Relaxed structures: amorphous SiO2/HfO2 with an oxide layer of 75% Th and 25% Zr

Each slab has the added oxide between SiO2 below and HfO2 above. Learned potentials melted, quenched and relaxed it. DFT then relaxed only its middle, for up to 12 steps.

A slab (Hf24O112Si24Th6Zr2), relaxed in r2SCAN:
168
Lattice="10.5 0 0 0 10.5 0 0 0 30" pbc="T T F"
O 2.688 8.373 5.435
O 8.114 7.74 5.532
O 5.634 8.903 5.475
O 8.917 5.226 5.768
O 0.233 7.231 5.757
O 9.83 2.774 5.98
O 2.514 5.866 6.105
Si 4.132 8.754 6.137
O 7.098 3.295 6.184
Si 9.237 6.753 6.195
O 1.936 1.716 6.256
Si 1.753 7.309 6.283
Si 7.04 8.724 6.279
O 4.581 2.198 6.445
O 4.945 4.82 6.426
Si 8.638 3.799 6.481
O 7.721 10.191 6.498
O 3.812 10.216 6.745
Si 0.407 1.832 6.807
Si 5.612 3.394 6.849
O 10.269 0.332 6.851
Si 3.354 1.25 6.957
Si 3.883 5.871 7
O 4.424 7.41 7.025
Si 8.854 0.055 7.611
O 9.16 6.843 7.818
O 6.888 8.104 7.801
O 1.863 7.658 7.902
O 8.757 3.938 8.108
O 0.353 2.418 8.345
O 3.043 1.366 8.525
O 8.46 1.379 8.461
O 5.71 3.415 8.453
O 3.432 5.638 8.555
Si 8.254 7.881 8.673
O 9.001 9.326 8.655
Si 9.342 2.672 8.939
Si 2.546 6.866 9.18
Si 5.541 3.285 10.031
O 1.202 6.312 9.985
Si 3.218 1.605 10.113
O 7.961 7.493 10.197
O 3.987 3.021 10.342
O 6.749 9.847 10.265
O 3.389 7.536 10.441
O 9.353 3.05 10.453
O 4.29 0.464 10.619
O 6.429 2.017 10.592
O 6.044 4.537 10.915
Si 5.875 0.529 11.001
O 1.866 1.718 10.997
Si 7.267 8.602 11.162
O 1.619 4.306 11.529
Si 0.861 5.731 11.478
O 9.846 5.728 12.039
Si 3.36 7.16 12.046
O 6.193 7.889 12.082
Si 1.587 2.829 12.206
O 8.982 0.891 12.315
O 4.398 5.963 12.432
O 8.489 8.837 12.352
O 6.157 0.236 12.532
Th 8.645 3.115 12.462
Si 5.656 4.938 12.463
O 1.793 6.743 12.471
O 0.237 2.773 13.068
O 7.138 5.33 13.055
O 3.473 8.368 13.137
O 2.823 2.616 13.211
O 5.202 3.595 13.261
Si 9.064 10.149 13.264
Zr 8.466 6.876 13.428
Th 5.57 9.152 13.953
O 10.406 9.57 13.964
Si 4.166 2.631 14.079
O 7.54 2.591 14.326
O 4.572 1.078 14.427
O 10.13 6.845 14.634
Hf 1.767 7.929 14.609
O 8.061 10.444 14.617
O 7.242 7.692 14.675
O 2.918 6.539 15.239
Si 7.761 1.436 15.384
O 2.258 9.767 15.415
O 3.839 3.186 15.579
O 9.259 1.717 16.029
O 5.085 9.202 16.106
Th 10.438 10.141 16.286
Th 3.833 0.628 16.534
O 0.866 4.788 16.5
O 6.696 1.209 16.554
O 1.026 7.965 16.648
Hf 9.899 6.577 16.689
O 8.73 4.863 16.806
Th 3.2 5.026 16.808
O 8.902 8.328 16.815
O 1.164 1.556 16.968
Hf 10.12 3.319 17.046
O 5.51 5.675 17.084
Th 6.698 8.521 17.704
Zr 6.866 4.805 18.15
O 5.37 10.479 18.313
O 3.133 2.779 18.442
O 8.368 2.886 18.4
O 5.745 3.087 18.442
O 2.949 6.699 18.476
O 0.348 10.009 18.54
O 2.823 10.14 18.534
O 8.09 10.228 18.532
O 0.072 6.584 18.649
O 7.73 6.641 18.625
Hf 6.817 1.391 18.776
O 0.412 3.284 18.895
Hf 1.502 8.19 18.891
Hf 1.577 1.44 19.013
O 5.278 8.25 19.614
O 5.496 5.083 19.849
Hf 4.326 3.178 20.037
Hf 4.262 10.092 20.039
Hf 4.144 6.552 20.124
Hf 9.161 6.776 20.107
Hf 9.42 10.04 20.107
Hf 9.383 2.955 20.173
O 5.413 1.368 20.329
O 0.094 1.262 20.384
O 0.111 8.338 20.372
O 8.076 1.378 20.549
O 8.514 4.822 20.497
O 2.842 8.361 20.541
O 2.893 1.327 20.587
O 3.041 4.808 20.606
O 8.096 8.429 20.595
O 4.073 3.108 22.229
O 9.324 3.101 22.232
O 4.079 6.601 22.229
O 9.328 6.603 22.229
O 4.078 10.099 22.232
O 9.327 10.1 22.231
O 1.548 3.102 22.427
O 6.798 3.102 22.425
O 1.554 6.604 22.421
O 6.803 6.603 22.428
O 1.551 10.102 22.427
O 6.801 10.101 22.423
Hf 2.664 1.353 22.716
Hf 7.915 1.352 22.715
Hf 2.667 4.853 22.713
Hf 7.915 4.852 22.715
Hf 2.671 8.353 22.715
Hf 7.92 8.352 22.716
Hf 0.078 3.101 23.815
Hf 5.328 3.102 23.813
Hf 0.085 6.602 23.811
Hf 5.332 6.602 23.815
Hf 0.082 10.1 23.815
Hf 5.335 10.1 23.813
O 1.228 1.351 24.242
O 4.038 1.358 24.184
O 6.478 1.35 24.238
O 9.287 1.353 24.188
O 1.229 4.853 24.236
O 4.035 4.855 24.19
O 6.477 4.851 24.239
O 9.288 4.855 24.186
O 1.235 8.351 24.238
O 4.043 8.351 24.189
O 6.484 8.353 24.241
O 9.294 8.353 24.189

A slab (Hf24O112Si24Th6Zr2), relaxed in r2SCAN:
168
Lattice="10.5 0 0 0 10.5 0 0 0 30" pbc="T T F"
O 8.064 9.692 5.343
O 6.904 7.275 5.584
O 8.141 2.042 5.784
O 1.143 9.414 5.848
O 1.685 6.778 5.854
O 9.667 7.594 5.858
O 4.306 6.373 5.98
Si 8.178 8.204 6.048
O 1.596 1.596 6.161
O 2.412 4.269 6.222
Si 8.206 0.493 6.337
Si 0.683 7.931 6.381
O 10.346 3.455 6.536
Si 2.838 5.842 6.507
Si 5.647 7.048 6.636
Si 0.858 0.258 6.729
Si 1.409 3.101 6.795
O 9.749 0.4 6.852
Si 8.802 3.103 6.861
O 8.108 4.556 7.035
O 6.993 0.261 7.432
O 5.395 8.51 7.365
O 7.948 8.412 7.668
O 6.148 6.028 7.784
O 0.767 7.976 8.012
O 2.857 6.079 8.101
Si 6.639 9.309 8.101
O 8.52 2.298 8.257
O 1.36 10.481 8.252
O 1.627 2.932 8.382
Si 7.375 5.182 8.353
Si 0.899 9.18 9.103
O 8.478 5.989 9.212
O 6.852 3.969 9.287
Si 2.953 7.03 9.466
Si 7.918 2.781 9.695
O 6.318 9.359 9.665
O 4.488 7.447 9.807
O 2.217 8.471 9.765
Si 2.328 2.909 9.89
O 10.225 9.35 10.2
O 2.524 1.351 10.343
O 3.765 3.612 10.335
O 8.982 3.7 10.583
Si 8.892 5.32 10.631
O 2.403 6.035 10.585
Si 5.158 8.694 10.586
O 7.566 1.603 10.684
O 1.238 3.712 10.822
O 10.322 5.888 11.034
O 4.178 9.827 11.142
Si 1.266 5.23 11.364
Si 3.447 0.718 11.564
O 7.728 5.75 11.677
O 4.69 1.733 11.844
Si 9.959 8.983 11.771
Si 4.301 3.322 11.912
O 5.981 8.008 11.854
O 8.593 8.132 11.995
Si 7.348 7.172 12.322
O 0.738 8.206 12.36
O 5.489 4.133 12.656
O 3.378 7.712 12.694
O 9.806 10.264 12.717
Th 8.417 1.585 12.806
O 2.978 3.438 12.848
O 2.481 0.634 12.857
O 1.51 5.731 12.919
Si 1.875 7.324 13.081
O 10.383 2.619 13.177
O 6.798 0.315 13.658
Zr 1.645 2.303 13.811
O 6.764 6.808 13.792
Zr 4.927 7.746 13.957
O 1.723 7.679 14.664
O 7.784 2.946 14.906
Th 5.934 4.483 14.893
O 4.744 2.179 15.027
O 4.303 6.215 14.997
O 9.173 0.789 15.068
Hf 5.781 0.504 15.278
Th 0.112 9.442 15.275
O 9.209 7.664 15.439
O 5.095 9.074 15.4
O 1.609 0.971 15.527
O 2.017 3.777 15.537
Si 8.456 1.903 15.991
O 7.408 5.662 16.173
Th 2.066 6.031 16.251
Si 8.787 6.468 16.459
O 9.982 5.303 16.584
O 7.124 1.209 16.706
Th 3.144 2.228 16.7
O 4.622 4.19 16.917
O 4.631 0.483 17.125
O 9.543 2.455 17.087
O 0.959 7.912 17.099
O 9.85 10.018 17.316
O 3.523 6.652 17.995
O 8.784 7.16 17.999
Hf 10.303 4.18 18.26
O 1.444 2.771 18.402
O 1.275 5.552 18.417
Th 5.047 8.32 18.363
Hf 0.097 1.04 18.478
O 1.638 10.165 18.516
Hf 5.796 1.129 18.616
O 6.703 3.038 18.623
O 6.82 9.814 18.555
O 6.186 6.341 18.66
Hf 10.374 8.495 18.659
Hf 5.257 4.522 18.759
O 4.169 2.512 19.039
O 8.908 4.858 19.533
O 9.657 2.492 19.595
O 4.427 10.378 19.604
O 9.683 10.323 19.752
Hf 2.463 6.354 19.902
Hf 7.755 6.49 19.971
O 3.762 4.79 20.085
O 3.708 8.011 20.126
Hf 2.509 3.04 20.194
Hf 7.907 3.096 20.228
Hf 2.634 9.819 20.191
O 9.034 8.003 20.276
Hf 7.866 9.704 20.263
O 1.22 8.11 20.353
O 6.903 1.18 20.53
O 1.639 1.196 20.637
O 6.514 8.14 20.613
O 1.282 4.578 20.676
O 6.596 4.685 20.653
O 2.512 2.902 22.281
O 7.768 2.899 22.289
O 2.517 6.398 22.28
O 7.768 6.392 22.285
O 2.512 9.895 22.28
O 7.762 9.901 22.287
O 5.238 2.898 22.474
O 10.488 2.902 22.485
O 5.24 6.398 22.482
O 10.489 6.402 22.477
O 5.236 9.901 22.482
O 10.482 9.898 22.472
Hf 1.098 1.148 22.761
Hf 6.353 1.15 22.772
Hf 6.355 4.647 22.768
Hf 1.103 4.652 22.766
Hf 6.351 8.149 22.768
Hf 1.102 8.152 22.762
Hf 3.765 2.898 23.864
Hf 9.016 2.899 23.875
Hf 3.764 6.397 23.868
Hf 9.018 6.398 23.87
Hf 3.762 9.898 23.867
Hf 9.016 9.898 23.869
O 2.466 1.148 24.233
O 7.719 1.152 24.248
O 7.719 4.648 24.247
O 2.467 4.653 24.243
O 7.721 8.148 24.239
O 2.469 8.15 24.237
O 10.161 1.144 24.288
O 4.907 1.153 24.293
O 4.909 4.644 24.288
O 10.162 4.653 24.293
O 4.91 8.148 24.293
O 10.163 8.151 24.29

A slab (Hf24O112Si24Th6Zr2), relaxed in r2SCAN:
168
Lattice="10.5 0 0 0 10.5 0 0 0 30" pbc="T T F"
O 3.106 8.949 5.35
O 0.48 10.253 5.379
O 5.95 8.423 5.501
O 4.925 0.256 5.83
O 8.492 9.428 5.937
Si 4.584 9.181 6.027
O 8.967 1.576 6.079
Si 1.683 9.349 6.073
O 7.892 6.78 6.176
Si 9.61 0.079 6.257
Si 7.364 8.308 6.345
O 0.907 7.991 6.466
O 6.48 2.259 6.593
O 8.209 4.13 6.769
O 10.202 5.732 6.888
Si 5.309 1.259 7.034
Si 8.014 2.541 7.001
Si 8.597 5.654 7.12
O 3.987 2.076 7.403
O 2.145 10.183 7.385
Si 0.682 6.831 7.544
O 4.511 8.769 7.622
O 10.131 0.107 7.815
O 2.105 6.207 7.916
O 7.072 8.589 7.928
O 5.833 0.377 8.297
Si 1.116 0.447 8.378
O 1.533 2.036 8.363
O 8.243 2.182 8.573
Si 3.064 2.583 8.601
Si 5.747 9.278 8.567
O 3.358 4.165 8.668
O 8.265 6.064 8.669
O 0.012 7.313 8.949
Si 2.675 5.5 9.236
O 3.778 1.779 9.816
O 10.095 3.543 9.753
O 3.737 6.581 9.839
Si 9.231 6.796 9.829
O 1.035 10.216 9.819
Si 8.749 2.66 9.992
O 5.384 8.707 10.052
O 1.635 5.138 10.385
Si 4.14 7.871 10.722
O 7.656 3.574 10.8
O 8.699 8.034 10.787
O 9.096 1.409 10.923
Si 0.253 4.489 10.893
O 9.7 5.731 10.982
O 2.934 8.93 10.971
Si 1.761 9.984 11.238
Si 3.572 1.768 11.392
O 2.108 1.075 11.577
O 3.645 3.232 11.994
O 4.525 0.732 12.226
O 0.611 3.594 12.192
O 4.469 7.27 12.198
Si 7.325 3.595 12.378
Si 8.497 8.344 12.391
O 0.895 9.726 12.585
O 6.485 4.956 12.694
Th 10.199 1.38 12.769
O 6.433 2.322 12.766
O 7.044 7.638 12.779
O 8.497 9.872 12.969
O 8.625 3.439 13.343
O 9.552 7.494 13.347
Si 5.352 1.377 13.461
Si 6.62 6.301 13.557
Si 3.823 7.139 13.684
Th 2.484 3.725 13.826
O 2.628 6.092 13.842
O 1.633 1.563 14.225
O 3.409 8.557 14.289
O 6.039 0.253 14.409
O 5.234 6.472 14.482
O 4.405 2.156 14.551
O 7.819 5.999 14.655
O 9.501 1.153 14.913
Si 9.003 7.187 14.853
O 0.649 4.192 15.019
Th 1.951 10.044 15.002
Zr 7.943 10.415 15.093
O 8.349 8.503 15.452
Th 8.921 3.753 15.63
O 10.02 6.471 15.841
O 3.357 4.636 15.887
O 7.292 2.213 15.964
Th 5.337 1.395 16.627
Th 1.492 5.75 16.559
O 0.594 9.294 16.583
Zr 5.028 5.459 16.669
O 3.571 10.178 16.744
O 6.999 10.195 16.929
O 3.741 7.012 17.017
O 7.022 4.832 17.07
O 10.404 4.123 17.416
O 4.703 3.579 17.647
Hf 3.439 8.693 18.167
O 1.568 7.528 18.356
Hf 0.072 9.117 18.494
O 8.702 8.233 18.659
O 9.112 0.202 18.83
O 5.616 0.698 18.781
O 5.402 8.497 18.751
O 5.31 5.762 18.866
Hf 7.151 9.638 18.87
O 1.954 4.99 18.983
O 1.873 10.113 18.978
Hf 7.12 4.559 19.102
O 8.88 5.617 19.099
Hf 3.874 4.174 19.411
Hf 10.373 4.171 19.362
O 8.515 3.102 19.546
O 3.324 2.373 19.934
O 0.463 2.393 20.036
O 5.728 3.377 20.133
O 3.445 7.922 20.189
Hf 1.803 6.722 20.342
Hf 1.921 0.952 20.446
Hf 9.103 1.352 20.421
Hf 5.361 7.142 20.436
Hf 8.786 7.107 20.445
O 0.152 7.964 20.383
Hf 5.247 1.479 20.52
O 7.084 8.253 20.623
O 7.185 0.505 20.805
O 7.059 5.693 20.874
O 0.128 0.131 21.039
O 3.736 0.172 21.027
O 0.208 5.422 20.967
O 3.686 5.503 20.965
O 1.904 1.463 22.599
O 5.405 1.462 22.602
O 8.905 1.463 22.602
O 1.906 6.714 22.608
O 5.405 6.71 22.605
O 8.909 6.714 22.605
O 1.909 4.187 22.797
O 5.407 4.184 22.799
O 8.908 4.187 22.802
O 1.908 9.435 22.8
O 5.408 9.434 22.797
O 8.907 9.435 22.799
Hf 3.659 0.048 23.082
Hf 7.159 0.05 23.085
Hf 0.157 0.05 23.083
Hf 0.158 5.302 23.09
Hf 3.658 5.301 23.087
Hf 7.158 5.299 23.087
Hf 1.908 2.712 24.185
Hf 5.407 2.712 24.188
Hf 8.908 2.712 24.188
Hf 1.907 7.964 24.192
Hf 5.407 7.963 24.189
Hf 8.907 7.963 24.189
O 0.157 1.417 24.555
O 3.657 1.416 24.553
O 7.158 1.416 24.559
O 0.16 3.857 24.612
O 3.657 3.858 24.613
O 7.156 3.857 24.614
O 0.156 6.668 24.563
O 3.659 6.667 24.561
O 7.158 6.667 24.558
O 0.157 9.111 24.612
O 3.659 9.109 24.613
O 7.156 9.108 24.613

A slab (Hf24O112Si24Th6Zr2), relaxed in r2SCAN:
168
Lattice="10.5 0 0 0 10.5 0 0 0 30" pbc="T T F"
O 5.563 3.87 5.442
O 8.309 4.967 5.456
O 2.836 3.386 5.676
O 0.028 6.51 5.716
O 0.514 9.245 5.832
O 0.252 3.848 5.94
O 1.137 1.319 6.134
Si 7.028 4.199 6.144
Si 9.777 5.136 6.178
O 6.629 0.207 6.337
Si 4.324 3.213 6.318
O 9.182 0.542 6.355
O 4.456 1.588 6.447
O 7.637 2.713 6.352
Si 1.472 2.885 6.413
Si 0.607 7.782 6.546
O 4.326 9.26 6.496
Si 0.201 0.11 6.667
Si 5.103 0.162 6.888
Si 7.81 1.194 6.852
O 2.194 7.564 6.864
O 6.644 5.121 7.439
Si 3.623 8.075 7.435
O 4.559 6.758 7.648
O 4.365 4.037 7.741
O 9.522 5.233 7.765
O 10.154 7.907 7.869
O 1.792 2.909 8.004
Si 5.218 5.362 8.207
O 0.399 10.289 8.288
O 5.194 0.178 8.496
O 7.838 1.337 8.454
O 3.38 8.829 8.86
O 2.795 0.744 9.04
Si 10.381 8.952 9.101
Si 9.302 5.237 9.342
Si 2.109 2.131 9.379
Si 3.94 10.215 9.42
O 10.395 4.128 9.709
O 5.362 5.317 9.792
O 9.056 9.348 9.916
Si 7.526 1.718 10.003
O 7.881 4.872 9.966
O 9.703 6.592 10.109
O 0.767 1.788 10.211
O 6.355 2.829 10.218
O 0.917 8.416 10.261
O 3.113 2.839 10.46
Si 6.464 4.434 10.622
Si 10.282 2.941 10.749
O 8.823 2.302 10.776
O 7.274 0.359 10.858
Si 0.502 7.008 10.971
O 4.249 10.088 11.002
O 1.631 5.884 11.055
Si 8.429 9.811 11.326
O 7.716 8.468 12.007
Si 3.253 2.61 12.057
O 0.244 3.507 12.184
O 6.215 4.797 12.158
Si 4.586 0.069 12.499
O 4.585 1.724 12.542
O 9.481 10.214 12.523
O 0.037 7.047 12.577
O 3.299 4.119 12.675
O 2.126 1.722 12.774
Zr 1.502 5.143 12.93
O 6.051 10.152 13.033
Si 6.763 8.73 13.306
O 2.697 6.602 13.732
O 3.668 9.976 13.7
O 8.674 2.489 13.848
O 5.729 7.594 13.758
Th 0.237 1.696 13.91
Zr 9.831 8.455 13.899
Th 5.059 5.303 14.03
O 1.063 9.266 14.261
O 6.12 3.292 14.525
O 0.87 3.972 14.557
O 7.775 8.825 14.583
Hf 2.866 8.353 14.671
Si 7.502 2.558 14.905
O 3.672 3.955 15.318
O 6.974 1.056 15.424
Th 4.453 1.682 15.395
O 9.812 7.488 15.616
O 4.308 7.038 15.781
O 2.049 1.724 15.868
O 9.908 0.851 16.037
O 6.646 5.806 16.173
Hf 1.892 3.938 16.271
O 8.038 3.053 16.391
Th 6.406 7.949 16.419
O 2.245 8.278 16.545
O 4.758 10.07 16.471
O 1.529 5.872 16.617
Hf 8.157 0.98 17.085
O 5.162 2.537 17.169
Hf 0.417 7.535 17.254
Hf 0.919 0.802 17.452
O 0.627 3.029 17.613
Hf 3.363 6.607 17.555
O 7.705 9.6 17.635
O 0.115 9.446 17.824
Th 6.56 4.085 17.912
O 3.168 4.52 17.952
Si 4.125 9.876 17.983
O 2.666 0.049 18.086
O 4.509 8.287 18.183
O 5.24 5.965 18.606
O 7.313 1.858 18.75
O 9.595 7.156 18.801
O 9.863 1.182 18.889
O 8.767 4.376 18.892
O 1.924 7.11 18.927
O 4.929 0.081 19.209
Hf 10.364 3.131 19.413
Th 9.032 9.335 19.642
Hf 3.332 3.781 19.738
O 5.101 2.992 19.905
O 1.705 2.739 20.008
O 7.37 7.618 20.105
Hf 6.064 1.247 20.162
Hf 8.833 5.903 20.211
Hf 5.529 6.838 20.403
O 0.056 4.908 20.747
O 7.034 5.176 20.779
O 3.745 5.349 20.84
Hf 2.045 7.673 20.79
O 3.912 8.133 20.834
O 0.473 8.98 20.798
O 7.361 10.371 20.838
O 2.038 1.093 22.437
O 5.543 1.091 22.436
O 9.041 1.095 22.437
O 2.047 6.343 22.45
O 5.546 6.343 22.45
O 9.048 6.348 22.456
O 2.042 3.817 22.641
O 5.545 3.816 22.638
O 9.044 3.82 22.645
O 2.046 9.064 22.634
O 5.544 9.062 22.634
O 9.045 9.066 22.642
Hf 0.295 4.934 22.938
Hf 3.794 4.932 22.93
Hf 7.294 4.934 22.935
Hf 0.296 10.182 22.918
Hf 3.795 10.18 22.916
Hf 7.294 10.179 22.92
Hf 2.041 2.342 24.024
Hf 5.543 2.342 24.023
Hf 9.041 2.342 24.026
Hf 2.048 7.597 24.032
Hf 5.545 7.595 24.033
Hf 9.047 7.599 24.038
O 0.29 1.047 24.393
O 3.793 1.049 24.388
O 7.291 1.047 24.393
O 0.302 6.301 24.413
O 3.798 6.3 24.405
O 7.295 6.3 24.41
O 0.292 3.488 24.459
O 3.792 3.489 24.454
O 7.291 3.489 24.457
O 0.299 8.745 24.452
O 3.796 8.745 24.453
O 7.293 8.743 24.454

A slab (Hf24O112Si24Th6Zr2), relaxed in r2SCAN:
168
Lattice="10.5 0 0 0 10.5 0 0 0 29" pbc="T T F"
O 8.124 0.929 5.036
O 9.106 3.44 5.237
O 7.974 6.078 5.18
O 5.513 0.102 5.349
O 0.269 1.223 5.308
O 7.489 8.835 5.253
Si 9.298 1.867 5.674
Si 7.098 10.354 5.698
O 2.879 0.58 5.848
O 4.642 2.486 5.941
Si 7.268 7.373 5.933
Si 8.251 4.642 5.958
O 5.643 7.14 5.973
O 1.047 9.253 6.113
Si 1.318 0.357 6.228
Si 4.408 0.924 6.232
O 6.774 4.021 6.158
O 4.247 4.987 6.195
O 2.831 7.26 6.292
Si 5.257 3.793 6.627
Si 4.265 6.544 6.615
Si 1.547 7.996 7.019
O 7.22 0.104 7.31
O 9.171 1.807 7.294
O 9.016 5.047 7.348
O 0.276 7.023 7.301
O 8.074 7.434 7.367
O 4.71 0.629 7.822
O 1.049 0.831 7.765
Si 9.333 6.546 7.922
O 5.75 8.758 8.126
O 5.366 3.629 8.24
O 4.401 6.579 8.237
Si 10.263 1.562 8.447
O 2.059 8.61 8.426
Si 6.03 10.327 8.363
O 2.837 3.448 8.8
O 0.223 2.963 9.084
Si 5.098 7.676 9.169
Si 4.349 3.51 9.457
O 9.495 6.516 9.517
O 9.582 0.55 9.559
O 6.295 0.21 9.91
Si 1.593 3.271 9.878
Si 2.395 8.632 9.99
O 3.981 8.32 10.148
O 6.161 6.96 10.172
O 4.622 2.169 10.293
O 4.69 4.751 10.454
O 1.379 7.485 10.462
O 1.44 4.611 10.745
Si 10.312 7.231 10.718
O 2.156 9.987 10.81
O 1.881 2.049 10.88
O 9.625 8.682 10.857
Si 5.869 1.412 10.977
Si 9.416 10.28 10.979
Si 5.855 5.653 11.113
O 7.116 2.42 11.173
O 7.263 4.956 11.474
Si 1.706 0.715 11.772
O 0.065 0.466 11.956
O 10.367 6.247 12.021
O 8.177 10.45 11.988
Si 1.234 5.312 12.19
Si 7.505 3.537 12.298
O 5.389 0.818 12.397
O 2.497 6.29 12.416
O 5.231 6.177 12.533
O 8.953 3.265 12.945
O 4.122 8.373 13.133
Si 3.803 6.818 13.167
Th 6.221 9.344 13.212
O 2.226 0.87 13.253
O 1.078 4.236 13.384
O 6.47 3.582 13.537
Zr 9.308 0.757 13.823
O 3.862 3.138 13.836
O 7.296 7.854 14.31
O 7.457 0.867 14.384
Zr 2.137 2.636 14.547
O 9.76 9.43 14.487
O 8.383 5.632 14.585
O 3.783 6.13 14.627
O 0.049 2.071 14.717
Hf 9.794 4.214 14.679
Th 5.352 1.891 14.793
Th 6.179 5.587 14.884
O 0.246 6.097 15.079
Hf 9.238 7.572 15.199
O 5.383 9.993 15.212
O 3.112 1.349 15.762
O 5.721 3.728 16.192
O 2.122 3.898 16.255
Th 2.125 6.242 16.322
O 9.123 3.672 16.422
O 3.265 8.194 16.428
Th 2.098 9.973 16.458
O 5.683 6.78 16.593
O 0.352 8.182 16.752
O 8.225 7.943 16.851
Th 5.696 8.839 17.143
O 0.397 0.011 17.934
O 3.886 10.244 17.915
O 0.749 5.308 18.047
O 7.665 10.161 17.971
O 7.49 5.122 18.13
O 3.814 5.226 18.061
Hf 9.416 9.052 18.089
Hf 5.67 3.946 18.161
O 0.452 2.745 18.284
Hf 2.252 3.647 18.421
Hf 9.062 3.623 18.397
O 4.226 2.599 18.511
O 7.113 2.555 18.535
O 2.278 7.387 19.279
O 5.752 7.48 19.298
O 9.305 7.461 19.37
Hf 3.81 0.823 19.598
Hf 7.573 0.854 19.59
Hf 0.491 1.136 19.637
Hf 7.489 6.351 19.629
Hf 0.591 6.367 19.668
Hf 3.981 6.419 19.668
O 9.178 2.122 19.837
O 2.239 2.179 19.844
O 9.272 10.102 20.036
O 5.719 0.067 20.06
O 2.241 4.93 20.132
O 5.709 4.981 20.069
O 9.257 4.977 20.059
O 2.179 10.223 20.14
O 0.482 0.861 21.738
O 3.981 0.868 21.735
O 7.482 0.868 21.737
O 0.485 6.111 21.742
O 3.982 6.119 21.739
O 7.481 6.121 21.742
O 0.484 3.585 21.932
O 3.983 3.593 21.935
O 7.486 3.595 21.93
O 0.482 8.835 21.923
O 3.983 8.842 21.937
O 7.481 8.842 21.935
Hf 2.232 4.707 22.225
Hf 5.734 4.711 22.22
Hf 9.236 4.709 22.224
Hf 2.231 9.955 22.216
Hf 5.732 9.959 22.222
Hf 9.233 9.957 22.218
Hf 0.482 2.118 23.323
Hf 3.981 2.12 23.321
Hf 7.483 2.124 23.319
Hf 0.482 7.372 23.321
Hf 3.982 7.37 23.326
Hf 7.482 7.374 23.326
O 2.231 0.825 23.688
O 5.729 0.83 23.692
O 9.231 0.828 23.69
O 5.735 3.271 23.745
O 9.233 3.27 23.75
O 2.235 6.078 23.696
O 5.73 6.08 23.694
O 9.233 6.08 23.695
O 2.227 8.52 23.747
O 9.236 8.522 23.746
O 2.23 3.267 23.753
O 5.733 8.522 23.754
